Relaxed crystal structures

K2SnO2 (P-1), relaxed in r2SCAN:
{"group": "P-1", "cell": {"a": 7.178, "b": 7.471, "c": 9.854, "alpha": 85.64, "beta": 70.71, "gamma": 61.46}, "sites": [["K", "2i", 0.0637, 0.4557, 0.1748], ["K", "2i", 0.0706, 0.933, 0.1867], ["K", "2i", 0.2408, 0.2562, 0.4914], ["K", "2i", 0.3895, 0.5723, 0.8625], ["Sn", "2i", 0.3051, 0.7037, 0.4739], ["Sn", "2i", 0.3933, 0.0552, 0.8764], ["O", "2i", 0.0643, 0.2151, 0.9856], ["O", "2i", 0.2004, 0.5964, 0.3499], ["O", "2i", 0.3433, 0.482, 0.6231], ["O", "2i", 0.4939, 0.8121, 0.0103]]}

Fr2PbO2 (P-1), relaxed in r2SCAN:
{"group": "P-1", "cell": {"a": 8.008, "b": 8.341, "c": 11.164, "alpha": 84.38, "beta": 70.84, "gamma": 61.03}, "sites": [["Fr", "2i", 0.0669, 0.4479, 0.1735], ["Fr", "2i", 0.0683, 0.939, 0.1821], ["Fr", "2i", 0.2473, 0.2497, 0.4971], ["Fr", "2i", 0.4026, 0.5656, 0.8531], ["Pb", "2i", 0.3068, 0.6903, 0.4757], ["Pb", "2i", 0.4031, 0.0573, 0.881], ["O", "2i", 0.0875, 0.2053, 0.9778], ["O", "2i", 0.2091, 0.5804, 0.3641], ["O", "2i", 0.3582, 0.478, 0.6172], ["O", "2i", 0.4921, 0.8222, 0.0083]]}

Li2PbS2 (P-3m1), relaxed in r2SCAN:
{"group": "P-3m1", "cell": {"a": 4.121, "c": 6.884}, "sites": [["Pb", "1a", 0, 0, 0], ["S", "2d", "1/3", "2/3", 0.2655], ["Li", "2d", "1/3", "2/3", 0.6233]]}

Li2PbO2 (I4/mmm), relaxed in r2SCAN:
{"group": "I4/mmm", "cell": {"a": 3.272, "c": 10.409}, "sites": [["Li", "4d", 0, 0.5, 0.25], ["Pb", "2a", 0, 0, 0], ["O", "4e", 0, 0, 0.3517]]}

Na2PbS2 (P-3), relaxed in r2SCAN:
{"group": "P-3", "cell": {"a": 7.753, "c": 7.13}, "sites": [["Na", "6g", 0.0425, 0.3598, 0.3584], ["Pb", "1a", 0, 0, 0], ["Pb", "2d", "1/3", "2/3", 0.9597], ["S", "6g", 0.0396, 0.3472, 0.7567]]}

K2PbS2 (P31m), relaxed in HSEsol:
{"group": "P31m", "cell": {"a": 8.471, "c": 7.117}, "sites": [["K", "3c", 0.2546, 0, 0], ["K", "3c", 0.6125, 0, 0.345], ["Pb", "1a", 0, 0, 0.6122], ["Pb", "2b", "1/3", "2/3", 0.7158], ["S", "3c", 0.2749, 0, 0.4452], ["S", "3c", 0.5917, 0, 0.8864]]}

Na2PbS2 (C2/c), relaxed in r2SCAN:
{"group": "I2/a", "cell": {"a": 14.141, "b": 4.626, "c": 7.653, "beta": 90.02}, "sites": [["Pb", "4e", 0.25, 0.06, 0], ["S", "8f", 0.3711, 0.0598, 0.3313], ["Na", "8f", 0.5717, 0.0634, 0.3334]]}

Na2PbO2 (Cmcm), relaxed in HSEsol:
{"group": "Cmcm", "cell": {"a": 9.976, "b": 5.598, "c": 5.782}, "sites": [["Na", "8g", 0.1936, 0.1901, 0.25], ["Pb", "4c", 0, 0.6774, 0.25], ["O", "8e", 0.357, 0, 0]]}
